Relaxed crystal structures

Pt8Ga (I4/mmm), relaxed in r2SCAN:
{"group": "I4/mmm", "cell": {"a": 8.327, "c": 3.924}, "sites": [["Pt", "8h", 0.3368, 0.3368, 0], ["Pt", "8i", 0.3297, 0, 0], ["Ga", "2a", 0, 0, 0]]}

VAu5 (C2/m), relaxed in r2SCAN:
{"group": "C2/m", "cell": {"a": 4.993, "b": 8.657, "c": 4.992, "beta": 107.14}, "sites": [["V", "2a", 0, 0, 0], ["Au", "4g", 0, 0.3322, 0], ["Au", "4h", 0, 0.1621, 0.5], ["Au", "2d", 0, 0.5, 0.5]]}
